Relaxed structures from a DFT study of interstitial H near the interface of amorphous Al2O3 on amorphous InGaZnO4

They can include metastable forms and reference structures, such as a clean host or a free molecule. Learned potentials proposed many of the starting structures, and made any amorphous part.

A periodic cell (Al52Ga20HIn20O158Zn20, charge -1), relaxed in r2SCAN:
271
Lattice="11 0 0 0 11 0 0 0 25.6374" pbc="T T T"
O 7.598 9.504 0.228
O 0.309 9.931 0.277
Ga 8.332 3.852 0.434
In 2.651 3.94 0.472
Zn 6.938 0.268 0.62
Zn 3.606 0.535 0.63
O 5.754 7.25 0.718
Ga 5.737 5.349 1.087
In 3.605 7.528 1.065
O 1.414 7.732 1.149
In 9.427 9.111 1.067
O 5.904 3.247 1.172
O 8.989 5.412 1.234
In 10.982 6.167 1.187
O 3.881 5.402 1.306
O 3.154 2.194 1.632
O 3.376 9.825 1.582
O 9.136 2.708 1.668
Zn 0.04 2.915 1.654
O 0.459 0.995 1.765
Zn 1.503 9.642 1.86
O 0.967 4.499 2.198
O 5.849 0.295 2.327
O 8.848 10.615 2.501
Ga 5.825 2.124 2.56
O 9.684 7.611 2.582
O 6.408 5.566 2.897
Ga 10.419 0.325 3.11
Zn 8.493 5.888 3.073
O 4.302 7.711 3.094
Ga 2.874 2.03 3.423
O 0.46 9.76 3.532
In 4.32 9.892 3.462
Zn 8.869 2.887 3.555
O 1.07 6.735 3.749
O 7.175 2.085 3.836
O 4.623 2.69 3.889
Zn 5.007 4.693 3.984
Ga 1.364 4.885 3.984
Ga 10.777 8.027 4.009
In 7.419 10.924 4.136
O 2.961 0.369 4.151
O 9.388 4.54 4.332
Zn 2.894 7.135 4.284
In 6.043 7.323 4.29
O 1.666 3.007 4.364
O 6.069 9.387 4.438
O 10.131 1.469 4.524
O 3.227 5.198 4.58
O 7.948 6.884 5.006
O 2.994 8.845 5.147
Zn 1.667 10.225 5.056
Ga 5.728 2.41 5.503
O 8.782 10.066 5.518
O 6.182 4.221 5.554
Zn 0.116 2.965 5.653
O 10.669 8.133 5.815
O 0.864 4.901 5.907
O 6.6 0.882 5.954
In 8.276 4.976 6.006
O 5.084 6.83 6.133
In 2.8 4.027 6.377
In 9.787 0.545 6.532
O 4.149 2.317 6.59
In 8.675 8.239 6.624
Zn 0.288 6.518 6.746
O 0.844 10.744 6.739
O 9.713 2.635 7.046
In 3.893 8.287 6.953
Zn 2.738 0.924 7.111
O 1.488 2.514 7.169
O 4.151 10.393 7.325
Zn 5.643 5.386 7.379
O 9.402 6.292 7.408
O 1.752 7.66 7.612
In 6.353 10.821 7.689
O 7.416 4.426 7.831
O 7.027 8.804 7.812
Ga 0.802 9.265 7.876
O 3.991 4.501 8.033
O 8.431 0.406 8.18
In 8.073 2.546 8.536
Ga 4.4 2.706 8.559
O 10.107 9.028 8.612
O 6.061 1.873 8.665
In 0.234 3.042 8.79
O 3.311 1.163 9.115
Zn 8.533 5.508 9.054
O 4.188 8.319 9.062
Ga 3.863 10.211 9.231
O 5.91 6.109 9.266
O 1.939 9.747 9.335
O 10.929 1.095 9.496
Zn 2.235 7.59 9.579
O 9.436 3.804 9.657
In 6.296 8.142 9.675
O 5.681 10.394 9.829
O 1.674 3.9 9.996
Zn 1.623 0.501 10.093
Ga 9.971 7.901 10.134
In 9.341 10.946 10.056
O 8.303 7.064 10.232
Ga 4.672 5.276 10.323
O 4.515 3.409 10.385
O 0.466 6.912 10.367
Zn 6.079 1.272 10.587
O 8.032 1.522 10.599
O 3.182 6.393 10.751
Ga 2.85 3 11.183
O 9.732 9.353 11.314
In 1.172 5.318 11.6
O 2.157 1.385 11.672
In 9.182 2.853 11.727
O 3.371 9.347 11.812
O 5.882 8.466 11.945
O 5.415 5.909 12.004
Zn 7.502 6.274 11.974
Ga 4.207 7.496 11.958
O 5.183 1.222 12.267
O 10.963 3.641 12.258
O 8.084 4.52 12.366
Zn 4.975 10.319 12.4
O 2.803 4.221 12.531
O 10.1 1.026 12.704
Ga 0.921 1.25 13.016
Ga 9.775 8.921 13.127
O 8.277 7.732 13.211
Ga 2.268 9.094 13.309
Zn 4.322 4.885 13.409
O 0.526 8.263 13.403
O 3.233 7.325 13.481
O 0.516 5.62 13.614
Ga 5.885 2.031 13.732
O 7.746 2.165 13.738
Ga 6.665 8.416 13.768
O 1.539 10.745 13.881
O 5.848 3.844 14.031
Al 7.737 4.04 14.03
Al 0.066 3.981 14.062
O 6.216 10.172 14.053
O 0.999 2.487 14.316
Al 0.604 6.975 14.649
O 9.473 9.908 14.62
In 9.293 1.041 14.736
O 9.417 3.789 14.795
O 7.441 5.551 15.007
O 3.102 9.208 15.084
O 5.685 7.559 15.175
O 4.085 5.647 15.321
Al 3.618 7.47 15.303
O 5.277 1.423 15.419
O 10.174 7.236 15.626
Al 1.948 10.434 15.627
O 1.948 6.742 15.714
Al 6.16 10.899 15.671
Al 5.788 5.578 15.779
O 3.046 3.36 15.886
O 0.642 4.251 16.016
Al 8.602 6.482 16.024
O 7.816 0.296 16.147
Al 1.371 2.487 16.082
Al 2.419 5.016 16.081
Al 9.798 8.97 16.142
O 2.239 0.981 16.33
O 8.114 8.224 16.315
O 0.482 9.638 16.312
O 10.494 1.869 16.4
Al 4.525 2.675 16.513
Al 9.784 3.564 16.628
O 5.473 9.705 16.746
O 5.691 4.024 16.805
Al 6.433 8.152 16.875
O 8.047 2.81 17.187
O 8.905 5.136 17.156
O 6.607 6.316 17.315
O 3.913 7.613 17.254
Al 7.25 4.323 17.609
Al 7.929 1.14 17.69
O 2.703 10.147 17.713
Al 4.146 9.257 17.817
O 2.469 5.18 17.851
Al 0.962 9.567 18.028
O 4.236 1.852 18.075
O 1.475 2.57 18.054
Al 2.536 1.022 18.22
Al 2.689 6.845 18.328
O 10.13 9.073 18.41
O 6.522 0.503 18.508
O 10.266 3.51 18.465
O 1.33 7.929 18.516
O 6.617 8.437 18.642
O 0.764 0.181 18.746
O 9.311 0.775 18.67
Al 10.823 1.79 18.669
Al 1.118 4.28 18.672
O 0.091 5.736 18.877
Al 7.16 6.772 19.11
Al 9.418 5.053 19.179
Al 10.658 7.433 19.221
O 7.459 4.761 19.312
O 8.906 6.848 19.257
Al 5.389 1.569 19.422
O 4.441 9.245 19.586
Al 9.473 10.286 19.595
Al 6.31 9.921 19.73
O 3.396 6.687 19.938
O 2.802 0.853 20.057
O 5.911 6.402 20.328
O 0.326 1.929 20.433
O 1.828 4.212 20.378
O 7.986 9.891 20.353
O 5.921 2.913 20.456
Al 1.061 0.225 20.631
O 5.319 0.273 20.623
H 7.726 1.234 20.58
Al 4.772 7.756 20.72
Al 6.129 4.678 20.816
O 2.012 9.647 20.847
O 9.748 4.773 20.914
Al 3.662 10.49 20.86
O 0.062 7.492 20.959
O 10.453 10.401 21.016
Al 2.904 5.451 21.087
O 6.109 8.801 21.45
Al 1.228 2.946 21.499
O 4.36 4.635 21.701
Al 6.895 1.769 21.799
Al 0.012 5.822 21.752
Al 1.629 8.144 21.772
O 3.567 8.125 22.03
Al 7.573 9.615 22.043
O 1.744 6.249 22.159
O 7.205 4.942 22.307
Al 8.936 4.324 22.432
O 1.007 0.495 22.483
O 2.671 2.5 22.549
O 8.412 2.571 22.506
O 0.307 3.914 22.659
O 3.854 10.921 22.705
Al 10.62 10.286 22.803
O 6.95 0.101 22.864
Al 4.193 3.34 22.894
O 9.052 9.137 22.962
O 5.71 2.428 23.084
O 9.772 5.988 23.072
Al 2.478 0.853 23.27
O 0.731 8.864 23.276
Al 4.157 7.938 23.646
Al 5.362 10.858 23.642
Al 6.609 5.802 23.74
O 5.054 6.48 23.745
Al 9.299 7.533 23.751
Al 8.883 1.903 24.053
O 10.089 0.608 24.248
O 7.609 7.216 24.202
O 5.365 9.167 24.248
Al 0.192 3.962 24.386
O 9.425 3.654 24.491
O 4.139 3.472 24.67
O 2.833 8.09 24.776
O 2.186 0.505 24.939
Al 5.787 2.649 24.99
Al 1.052 8.426 25.017
O 6.769 4.671 25.143
O 5.231 0.824 25.166
O 7.549 1.956 25.228
O 1.075 5.2 25.233
O 10.278 7.688 25.239
Al 6.563 8.26 25.196
O 0.741 2.609 25.389
Al 0.512 0.757 25.524

A periodic cell (Al52Ga20HIn20O158Zn20, charge -1), relaxed in r2SCAN:
271
Lattice="11 0 0 0 11 0 0 0 25.6374" pbc="T T T"
O 7.573 9.48 0.236
Ga 8.297 3.733 0.291
O 0.265 9.92 0.254
In 2.553 3.952 0.51
Zn 6.885 0.236 0.654
Zn 3.551 0.533 0.672
O 5.72 7.202 0.706
Ga 5.693 5.308 1.079
O 8.967 5.313 1.073
In 3.574 7.515 1.099
O 1.373 7.717 1.143
In 9.403 9.086 1.084
O 5.833 3.226 1.187
In 10.94 6.134 1.153
O 3.835 5.391 1.317
O 3.072 2.194 1.635
O 9.061 2.658 1.62
Zn 10.963 2.884 1.647
O 3.349 9.8 1.592
O 0.393 0.963 1.759
Zn 1.474 9.644 1.84
O 0.921 4.46 2.176
O 5.795 0.278 2.319
O 9.656 7.51 2.54
Ga 5.82 2.096 2.575
O 8.827 10.55 2.55
O 6.409 5.545 2.872
Zn 8.455 5.77 2.937
Ga 10.4 0.288 3.142
O 4.331 7.698 3.101
Ga 2.868 2.008 3.433
Zn 8.867 2.833 3.534
O 0.43 9.704 3.503
In 4.321 9.878 3.473
O 1.105 6.701 3.7
O 7.17 2.039 3.837
O 4.618 2.664 3.892
Zn 5.018 4.677 3.99
Ga 1.353 4.855 3.962
Ga 10.77 7.944 3.961
O 2.934 0.341 4.146
O 9.346 4.53 4.247
In 7.461 10.909 4.23
O 1.646 2.983 4.348
Zn 2.92 7.103 4.299
In 6.081 7.324 4.294
O 6.08 9.393 4.447
O 10.103 1.439 4.541
O 3.224 5.163 4.552
O 7.959 6.902 5.04
Zn 1.639 10.155 5.024
O 3.013 8.824 5.138
Ga 5.739 2.392 5.515
O 6.199 4.2 5.534
Zn 0.124 2.896 5.649
O 8.813 10.083 5.632
O 10.702 8.089 5.754
O 0.848 4.871 5.873
O 6.652 0.899 6.009
In 8.297 4.983 5.967
O 5.077 6.794 6.101
In 2.796 4.016 6.352
O 4.144 2.302 6.561
In 9.831 0.508 6.708
Zn 0.327 6.504 6.728
In 8.74 8.221 6.668
O 0.901 10.721 6.728
In 3.945 8.281 6.943
Zn 2.758 0.893 7.07
O 9.726 2.616 7.06
O 1.501 2.506 7.16
O 4.198 10.378 7.31
Zn 5.658 5.371 7.366
O 9.45 6.241 7.38
O 1.815 7.624 7.585
In 6.421 10.814 7.738
O 7.44 4.431 7.802
O 7.032 8.781 7.802
Ga 0.863 9.229 7.852
O 3.992 4.493 8
O 8.463 0.398 8.355
In 8.079 2.56 8.536
Ga 4.388 2.706 8.53
O 10.156 8.896 8.46
O 6.059 1.896 8.628
In 0.266 3.066 8.781
Zn 8.549 5.524 9.023
O 3.325 1.157 9.076
O 4.217 8.309 9.06
O 5.929 6.096 9.248
Ga 3.886 10.203 9.207
O 1.967 9.736 9.318
O 10.957 1.073 9.376
O 9.476 3.839 9.644
Zn 2.266 7.568 9.566
In 6.324 8.134 9.666
O 5.679 10.415 9.842
Zn 1.647 0.521 10.028
O 1.694 3.911 10.013
Ga 10.002 7.921 10.053
O 8.331 7.081 10.201
Ga 4.707 5.274 10.328
In 9.396 0.182 10.377
O 4.523 3.409 10.369
O 0.493 6.927 10.371
Zn 6.031 1.341 10.54
O 7.964 1.704 10.636
O 3.207 6.38 10.754
Ga 2.871 3.015 11.204
O 9.817 9.36 11.246
O 2.178 1.381 11.634
In 1.205 5.339 11.617
In 9.195 3.001 11.71
O 3.381 9.334 11.805
Ga 4.238 7.5 11.946
O 5.907 8.48 11.917
O 5.454 5.925 11.99
Zn 7.535 6.346 11.978
O 5.174 1.236 12.226
O 0.026 3.62 12.276
Zn 4.992 10.331 12.331
O 10.106 0.991 12.438
O 8.176 4.635 12.421
O 2.837 4.227 12.566
Ga 0.904 1.212 12.932
Ga 9.831 8.931 13.052
O 8.307 7.823 13.162
Ga 2.281 9.062 13.298
Zn 4.382 4.907 13.427
O 0.537 8.235 13.447
O 3.282 7.32 13.478
Ga 5.97 2.037 13.637
O 0.505 5.614 13.617
O 7.835 2.187 13.69
Ga 6.691 8.471 13.744
O 1.493 10.71 13.837
O 5.921 3.841 13.937
O 6.26 10.237 13.998
Al 0.101 3.966 14.087
Al 7.775 4.106 14.059
O 0.883 2.368 14.317
O 9.565 9.998 14.514
Al 0.593 6.937 14.693
In 9.314 1.101 14.761
O 9.449 3.736 14.834
O 7.508 5.648 14.967
O 3.093 9.22 15.069
O 5.711 7.691 15.154
O 5.358 1.471 15.323
Al 3.688 7.51 15.296
O 4.197 5.699 15.351
Al 1.918 10.424 15.587
Al 6.183 10.942 15.616
O 2.002 6.75 15.692
O 10.157 7.219 15.674
O 3.129 3.381 15.773
Al 5.913 5.677 15.837
O 0.75 4.24 15.948
Al 1.455 2.49 16.037
Al 2.509 5.035 16.042
Al 9.834 8.999 15.985
O 7.835 0.261 16.176
Al 8.524 6.526 16.197
O 2.292 0.962 16.256
O 8.192 8.398 16.319
Al 4.676 2.785 16.372
O 0.464 9.662 16.375
O 10.559 1.835 16.473
Al 9.759 3.513 16.656
O 5.882 4.071 16.69
O 5.505 9.811 16.777
Al 6.532 8.321 16.904
O 8.091 2.696 17.157
O 8.868 5.059 17.206
O 6.772 6.562 17.195
O 3.971 7.676 17.281
Al 7.92 1.069 17.748
O 2.738 10.155 17.72
O 2.536 5.207 17.82
O 4.359 1.942 17.882
Al 7.298 4.127 17.855
Al 4.206 9.313 17.868
O 1.617 2.546 18.008
Al 2.699 1.042 18.094
Al 0.992 9.549 18.091
Al 2.763 6.87 18.327
O 10.459 3.488 18.405
Al 10.926 1.746 18.573
Al 1.201 4.277 18.615
O 1.381 7.914 18.576
O 10.182 9.041 18.605
O 6.505 0.537 18.666
O 9.343 0.771 18.738
O 6.656 8.515 18.729
O 0.858 0.171 18.837
O 0.13 5.723 18.898
O 6.435 5.018 19.105
Al 9.521 4.925 19.19
Al 7.038 6.761 19.17
H 8.279 3.815 19.272
O 8.827 6.669 19.299
Al 10.635 7.387 19.278
Al 5.137 1.571 19.464
O 4.527 9.396 19.668
Al 9.487 10.275 19.665
Al 6.361 10.01 19.831
O 3.359 0.934 19.851
O 3.526 6.742 19.933
O 1.911 4.242 20.321
O 0.468 1.931 20.415
O 5.951 2.861 20.484
O 7.996 10.127 20.511
Al 0.951 0.216 20.72
O 6.055 6.628 20.725
Al 5.979 4.746 20.805
Al 4.825 7.864 20.831
O 5.573 0.435 20.892
O 2.067 9.795 20.871
Al 3.754 10.55 20.938
O 9.804 4.691 20.968
Al 2.922 5.518 21.046
O 0.042 7.493 21.007
O 10.427 10.391 21.108
Al 1.308 3.013 21.461
O 6.081 9.011 21.576
O 4.319 4.629 21.689
Al 6.568 1.747 21.806
Al 0.026 5.793 21.83
Al 1.625 8.198 21.776
O 1.784 6.309 22.126
O 3.552 8.219 22.06
O 8.253 2.342 22.229
Al 7.591 9.673 22.165
O 7.147 4.83 22.3
Al 8.822 4.17 22.363
O 0.981 0.496 22.544
O 2.699 2.449 22.487
O 0.492 3.991 22.65
O 3.861 10.95 22.756
Al 4.116 3.388 22.938
Al 10.595 10.26 22.89
O 9.045 9.094 23.012
O 7.035 0.169 23.061
O 5.598 2.441 23.146
O 9.771 5.948 23.11
Al 2.458 0.862 23.315
O 0.748 8.873 23.289
Al 6.566 5.765 23.699
O 5.007 6.451 23.712
Al 4.123 7.917 23.675
Al 5.356 10.829 23.717
Al 8.633 1.667 23.846
Al 9.262 7.472 23.772
O 9.973 0.528 24.198
O 9.296 3.526 24.181
O 7.564 7.172 24.197
Al 0.078 3.927 24.323
O 5.339 9.142 24.293
O 4.029 3.48 24.703
O 2.807 8.063 24.798
O 2.131 0.536 24.975
Al 5.697 2.665 25.031
Al 1.026 8.404 25.028
O 6.679 4.609 25.1
O 5.18 0.819 25.206
O 7.484 1.963 25.192
O 0.978 5.144 25.212
O 10.25 7.675 25.241
Al 6.546 8.22 25.216
O 0.559 2.577 25.356
Al 0.423 0.75 25.516

A periodic cell (Al52Ga20HIn20O158Zn20, charge -1), relaxed in r2SCAN:
271
Lattice="11 0 0 0 11 0 0 0 25.6374" pbc="T T T"
O 7.613 9.522 0.209
Ga 8.392 3.829 0.287
O 0.291 9.926 0.258
In 2.668 3.971 0.439
Zn 3.554 0.551 0.623
Zn 6.889 0.237 0.679
O 5.755 7.292 0.678
In 3.621 7.561 1.042
Ga 5.755 5.379 1.071
O 1.434 7.727 1.117
In 9.424 9.099 1.065
O 5.849 3.253 1.189
O 8.982 5.397 1.187
In 10.98 6.156 1.16
O 3.895 5.432 1.258
O 3.088 2.225 1.607
O 9.121 2.716 1.604
Zn 0.035 2.913 1.61
O 3.365 9.85 1.591
O 0.419 0.985 1.735
Zn 1.49 9.655 1.84
O 0.951 4.496 2.189
O 5.844 0.299 2.378
O 8.827 10.605 2.499
Ga 5.845 2.137 2.575
O 9.68 7.596 2.568
O 6.406 5.587 2.879
Zn 8.49 5.864 3.022
Ga 10.399 0.326 3.095
O 4.309 7.725 3.079
Ga 2.864 2.047 3.408
Zn 8.879 2.907 3.488
O 0.446 9.759 3.515
In 4.305 9.903 3.477
O 1.072 6.742 3.728
O 7.194 2.105 3.836
O 4.617 2.695 3.88
Zn 5.007 4.703 3.967
Ga 1.356 4.892 3.97
Ga 10.771 8.022 3.995
O 2.939 0.386 4.142
In 7.408 10.93 4.139
O 9.385 4.547 4.307
Zn 2.894 7.142 4.259
In 6.044 7.335 4.286
O 1.669 3.021 4.37
O 10.13 1.48 4.504
O 6.051 9.396 4.466
O 3.226 5.207 4.559
O 7.943 6.889 5.002
Zn 1.647 10.23 5.043
O 2.98 8.852 5.134
Ga 5.721 2.424 5.502
O 6.176 4.234 5.54
O 8.778 10.07 5.509
Zn 0.114 2.978 5.645
O 10.666 8.138 5.8
O 6.594 0.895 5.944
O 0.864 4.915 5.897
In 8.278 4.98 5.986
O 5.077 6.835 6.125
In 2.8 4.036 6.363
In 9.786 0.558 6.506
O 4.147 2.323 6.585
In 8.672 8.238 6.604
Zn 0.289 6.53 6.741
O 0.841 10.75 6.736
In 3.885 8.293 6.938
O 9.72 2.642 7.038
Zn 2.735 0.934 7.106
O 1.489 2.527 7.17
O 4.149 10.398 7.312
Zn 5.645 5.392 7.369
O 9.405 6.299 7.4
O 1.746 7.673 7.615
In 6.356 10.821 7.67
O 7.424 4.429 7.814
O 7.04 8.808 7.805
Ga 0.807 9.282 7.889
O 3.993 4.507 8.022
O 8.435 0.414 8.157
In 8.082 2.552 8.53
Ga 4.403 2.714 8.554
O 10.118 9.044 8.641
O 6.069 1.88 8.652
In 0.239 3.048 8.794
Zn 8.538 5.514 9.044
O 4.194 8.32 9.046
O 3.319 1.168 9.111
Ga 3.87 10.214 9.218
O 5.927 6.11 9.258
O 1.95 9.758 9.341
O 10.939 1.108 9.521
Zn 2.25 7.587 9.579
O 9.438 3.807 9.659
In 6.305 8.142 9.664
O 5.692 10.387 9.807
O 1.675 3.905 10.008
In 9.354 10.924 10.015
Zn 1.638 0.513 10.104
O 8.319 7.067 10.237
Ga 9.987 7.906 10.162
Ga 4.693 5.28 10.324
O 4.52 3.417 10.379
O 0.485 6.917 10.386
Zn 6.101 1.256 10.557
O 8.054 1.505 10.589
O 3.205 6.397 10.75
Ga 2.861 3.01 11.19
O 9.758 9.369 11.331
In 1.175 5.315 11.615
O 2.165 1.398 11.685
In 9.191 2.827 11.74
O 3.391 9.341 11.806
O 5.906 8.472 11.944
O 5.444 5.914 12.002
Zn 7.54 6.275 11.983
Ga 4.233 7.496 11.955
O 5.199 1.213 12.228
O 10.965 3.639 12.274
O 8.127 4.524 12.386
Zn 4.998 10.315 12.391
O 2.82 4.236 12.537
O 10.102 1.023 12.758
Ga 0.925 1.248 13.027
O 8.314 7.754 13.217
Ga 9.8 8.96 13.15
Ga 2.29 9.086 13.3
Zn 4.344 4.899 13.417
O 0.542 8.266 13.423
O 3.264 7.322 13.481
O 0.52 5.615 13.635
Ga 5.915 2.031 13.675
O 7.77 2.163 13.734
Ga 6.699 8.429 13.762
O 1.557 10.735 13.871
O 5.871 3.84 14.003
Al 7.755 4.042 14.042
O 6.256 10.185 14.043
Al 0.065 3.975 14.078
O 0.994 2.484 14.331
Al 0.625 6.976 14.663
O 9.503 9.921 14.669
In 9.292 1.053 14.8
O 9.427 3.746 14.839
O 7.487 5.57 15.005
O 3.144 9.216 15.065
O 5.735 7.576 15.185
O 5.294 1.434 15.35
O 4.133 5.676 15.333
Al 3.656 7.487 15.304
Al 1.982 10.43 15.609
O 1.985 6.759 15.713
O 10.214 7.227 15.67
Al 6.173 10.92 15.656
O 3.074 3.391 15.821
Al 5.842 5.641 15.789
O 0.668 4.258 16.041
Al 1.414 2.506 16.075
Al 2.451 5.037 16.076
Al 8.633 6.479 16.063
O 7.795 0.329 16.217
Al 9.85 8.966 16.178
O 2.259 0.982 16.294
O 0.535 9.639 16.334
Al 4.589 2.737 16.407
O 8.169 8.231 16.352
O 10.549 1.865 16.47
Al 9.806 3.55 16.672
O 5.517 9.714 16.738
O 5.757 4.065 16.752
Al 6.489 8.182 16.894
O 8.92 5.11 17.18
O 8.068 2.776 17.277
O 6.658 6.349 17.33
O 3.969 7.635 17.281
Al 7.274 4.295 17.636
O 2.772 10.15 17.685
Al 7.859 1.12 17.814
O 2.513 5.193 17.849
Al 4.222 9.28 17.847
O 4.285 1.921 17.921
O 1.543 2.568 18.042
Al 1.044 9.566 18.041
Al 2.641 1.035 18.133
Al 2.757 6.848 18.345
O 10.187 9.054 18.41
O 10.315 3.489 18.497
O 1.391 7.923 18.531
O 6.407 0.466 18.601
O 9.356 0.707 18.638
Al 10.876 1.756 18.596
Al 1.165 4.275 18.662
O 6.663 8.456 18.67
O 0.887 0.184 18.796
O 0.12 5.712 18.907
Al 7.198 6.774 19.121
Al 9.447 5.017 19.241
Al 10.704 7.413 19.217
O 7.466 4.743 19.338
O 8.944 6.826 19.28
Al 5.085 1.497 19.482
O 4.534 9.312 19.633
Al 9.485 10.235 19.586
Al 6.364 9.95 19.77
O 3.325 0.875 19.882
O 3.459 6.707 19.963
O 5.946 6.4 20.335
H 7.877 1.367 20.437
O 0.449 1.913 20.411
O 5.827 2.888 20.421
O 1.898 4.224 20.36
O 8.02 9.899 20.4
Al 0.969 0.201 20.683
Al 4.838 7.762 20.746
Al 6.138 4.661 20.804
O 2.054 9.762 20.828
O 5.561 0.3 20.884
O 0.119 7.512 20.937
Al 3.758 10.458 20.945
O 9.75 4.712 20.97
O 10.436 10.362 21.027
Al 2.948 5.461 21.107
Al 1.268 2.99 21.486
O 6.17 8.771 21.504
Al 6.835 1.748 21.564
O 4.388 4.611 21.732
Al 1.661 8.179 21.749
Al 0.043 5.82 21.765
O 3.596 8.268 21.988
O 1.8 6.301 22.144
Al 7.627 9.563 22.084
O 7.166 4.909 22.324
O 0.969 0.474 22.504
O 2.685 2.435 22.486
O 8.297 2.517 22.5
Al 8.897 4.268 22.519
O 0.436 3.991 22.646
O 3.841 10.928 22.749
Al 4.213 3.241 22.845
Al 10.61 10.228 22.829
O 7.225 0.116 23.02
O 5.625 2.138 23.038
O 9.803 6.055 23.013
O 9.093 9.075 22.96
Al 2.44 0.834 23.285
O 0.775 8.864 23.261
Al 5.425 0.095 23.592
Al 4.199 8.111 23.617
Al 6.575 5.826 23.726
O 5.076 6.629 23.674
Al 8.465 1.35 23.802
Al 9.306 7.502 23.777
O 9.976 0.464 24.18
O 7.614 7.208 24.213
O 5.439 9.316 24.189
O 9.37 3.913 24.34
Al 0.136 3.971 24.35
O 4.157 3.455 24.61
O 2.876 8.188 24.762
O 2.125 0.533 24.949
Al 1.075 8.435 25.006
Al 5.774 2.667 25.057
O 6.701 4.658 25.116
Al 6.559 8.306 25.144
O 5.22 0.856 25.236
O 7.527 1.95 25.2
O 1.089 5.159 25.226
O 10.3 7.679 25.242
O 0.58 2.574 25.323
Al 0.417 0.753 25.484
